Relaxed structures from a DFT study of Se on Ta's site in Ta (Im-3m)

They can include metastable forms and reference structures, such as a clean host or a free molecule. Learned potentials proposed many of the starting structures, and made any amorphous part.

A periodic cell (SeTa215), relaxed in r2SCAN:
216
Lattice="-9.9163 9.9163 9.9163 9.9163 -9.9163 9.9163 9.9163 9.9163 -9.9163" pbc="T T T"
Ta 8.257 8.257 -8.257
Ta 6.607 6.607 -6.607
Ta 9.916 6.622 -6.622
Ta 6.622 9.916 -6.622
Ta 4.958 4.958 -4.958
Ta 8.267 4.961 -4.961
Ta 11.565 4.961 -4.961
Ta 4.961 8.267 -4.961
Ta 8.263 8.263 -4.961
Ta 4.961 11.565 -4.961
Ta 3.31 3.31 -3.31
Ta 6.608 3.302 -3.302
Ta 9.916 3.306 -3.306
Ta 13.225 3.302 -3.302
Ta 3.302 6.608 -3.302
Ta 6.614 6.614 -3.309
Ta 9.916 6.613 -3.306
Ta 3.306 9.916 -3.306
Ta 6.613 9.916 -3.306
Ta 3.302 13.225 -3.302
Ta 1.659 1.659 -1.659
Ta 4.955 1.653 -1.653
Ta 8.265 1.653 -1.653
Ta 11.568 1.653 -1.653
Ta 14.877 1.653 -1.653
Ta 1.653 4.955 -1.653
Ta 8.263 4.958 -1.653
Ta 11.57 4.958 -1.653
Ta 1.653 8.265 -1.653
Ta 4.958 8.263 -1.653
Ta 8.263 8.263 -1.651
Ta 1.653 11.568 -1.653
Ta 4.958 11.57 -1.653
Ta 1.653 14.877 -1.653
Ta 4.955 4.955 -1.649
Se 0 0 0
Ta 3.342 0 0
Ta 6.623 0 0
Ta 9.916 0 0
Ta 13.21 0 0
Ta 16.49 0 0
Ta 0 3.342 0
Ta 3.295 3.295 0
Ta 6.61 3.303 0
Ta 9.916 3.308 0
Ta 13.222 3.303 0
Ta 0 6.623 0
Ta 3.303 6.61 0
Ta 6.611 6.611 0
Ta 9.916 6.608 0
Ta 0 9.916 0
Ta 3.308 9.916 0
Ta 6.608 9.916 0
Ta 0 13.21 0
Ta 3.303 13.222 0
Ta 0 16.49 0
Ta 4.955 4.955 1.649
Ta 1.659 -1.659 1.659
Ta 4.955 -1.653 1.653
Ta 8.265 -1.653 1.653
Ta 11.568 -1.653 1.653
Ta 14.877 -1.653 1.653
Ta -1.659 1.659 1.659
Ta 1.659 1.659 1.659
Ta 4.955 1.653 1.653
Ta 8.265 1.653 1.653
Ta 11.568 1.653 1.653
Ta 14.877 1.653 1.653
Ta -1.653 4.955 1.653
Ta 1.653 4.955 1.653
Ta 8.263 4.958 1.653
Ta 11.57 4.958 1.653
Ta -1.653 8.265 1.653
Ta 1.653 8.265 1.653
Ta 4.958 8.263 1.653
Ta 8.263 8.263 1.651
Ta -1.653 11.568 1.653
Ta 1.653 11.568 1.653
Ta 4.958 11.57 1.653
Ta -1.653 14.877 1.653
Ta 1.653 14.877 1.653
Ta 3.31 -3.31 3.31
Ta 6.608 -3.302 3.302
Ta 9.916 -3.306 3.306
Ta 13.225 -3.302 3.302
Ta 0 0 3.342
Ta 3.295 0 3.295
Ta 6.61 0 3.303
Ta 9.916 0 3.308
Ta 13.222 0 3.303
Ta -3.31 3.31 3.31
Ta 0 3.295 3.295
Ta 3.31 3.31 3.31
Ta 6.608 3.302 3.302
Ta 9.916 3.306 3.306
Ta 13.225 3.302 3.302
Ta -3.302 6.608 3.302
Ta 0 6.61 3.303
Ta 3.302 6.608 3.302
Ta 6.614 6.614 3.309
Ta 9.916 6.613 3.306
Ta -3.306 9.916 3.306
Ta 0 9.916 3.308
Ta 3.306 9.916 3.306
Ta 6.613 9.916 3.306
Ta -3.302 13.225 3.302
Ta 0 13.222 3.303
Ta 3.302 13.225 3.302
Ta 4.958 -4.958 4.958
Ta 8.267 -4.961 4.961
Ta 11.565 -4.961 4.961
Ta 1.653 -1.653 4.955
Ta 8.263 -1.653 4.958
Ta 11.57 -1.653 4.958
Ta 4.955 -1.649 4.955
Ta 4.955 1.649 4.955
Ta -1.653 1.653 4.955
Ta 1.653 1.653 4.955
Ta 8.263 1.653 4.958
Ta 11.57 1.653 4.958
Ta -4.958 4.958 4.958
Ta -1.649 4.955 4.955
Ta 1.649 4.955 4.955
Ta 4.958 4.958 4.958
Ta 8.267 4.961 4.961
Ta 11.565 4.961 4.961
Ta -4.961 8.267 4.961
Ta -1.653 8.263 4.958
Ta 1.653 8.263 4.958
Ta 4.961 8.267 4.961
Ta 8.263 8.263 4.961
Ta -4.961 11.565 4.961
Ta -1.653 11.57 4.958
Ta 1.653 11.57 4.958
Ta 4.961 11.565 4.961
Ta 6.607 -6.607 6.607
Ta 9.916 -6.622 6.622
Ta 3.302 -3.302 6.608
Ta 6.614 -3.309 6.614
Ta 9.916 -3.306 6.613
Ta 0 0 6.623
Ta 3.303 0 6.61
Ta 6.611 0 6.611
Ta 9.916 0 6.608
Ta -3.302 3.302 6.608
Ta 0 3.303 6.61
Ta 3.302 3.302 6.608
Ta 6.614 3.309 6.614
Ta 9.916 3.306 6.613
Ta -6.607 6.607 6.607
Ta -3.309 6.614 6.614
Ta 0 6.611 6.611
Ta 3.309 6.614 6.614
Ta 6.607 6.607 6.607
Ta 9.916 6.622 6.622
Ta -6.622 9.916 6.622
Ta -3.306 9.916 6.613
Ta 0 9.916 6.608
Ta 3.306 9.916 6.613
Ta 6.622 9.916 6.622
Ta 8.257 -8.257 8.257
Ta 4.961 -4.961 8.267
Ta 8.263 -4.961 8.263
Ta 1.653 -1.653 8.265
Ta 4.958 -1.653 8.263
Ta 8.263 -1.651 8.263
Ta -1.653 1.653 8.265
Ta 1.653 1.653 8.265
Ta 4.958 1.653 8.263
Ta 8.263 1.651 8.263
Ta -4.961 4.961 8.267
Ta -1.653 4.958 8.263
Ta 1.653 4.958 8.263
Ta 4.961 4.961 8.267
Ta 8.263 4.961 8.263
Ta -8.257 8.257 8.257
Ta -4.961 8.263 8.263
Ta -1.651 8.263 8.263
Ta 1.651 8.263 8.263
Ta 4.961 8.263 8.263
Ta 8.257 8.257 8.257
Ta 6.622 -6.622 9.916
Ta 3.306 -3.306 9.916
Ta 6.613 -3.306 9.916
Ta 0 0 9.916
Ta 3.308 0 9.916
Ta 6.608 0 9.916
Ta -3.306 3.306 9.916
Ta 0 3.308 9.916
Ta 3.306 3.306 9.916
Ta 6.613 3.306 9.916
Ta -6.622 6.622 9.916
Ta -3.306 6.613 9.916
Ta 0 6.608 9.916
Ta 3.306 6.613 9.916
Ta 6.622 6.622 9.916
Ta 4.961 -4.961 11.565
Ta 1.653 -1.653 11.568
Ta 4.958 -1.653 11.57
Ta -1.653 1.653 11.568
Ta 1.653 1.653 11.568
Ta 4.958 1.653 11.57
Ta -4.961 4.961 11.565
Ta -1.653 4.958 11.57
Ta 1.653 4.958 11.57
Ta 4.961 4.961 11.565
Ta 3.302 -3.302 13.225
Ta 0 0 13.21
Ta 3.303 0 13.222
Ta -3.302 3.302 13.225
Ta 0 3.303 13.222
Ta 3.302 3.302 13.225
Ta 1.653 -1.653 14.877
Ta -1.653 1.653 14.877
Ta 1.653 1.653 14.877
Ta 0 0 16.49
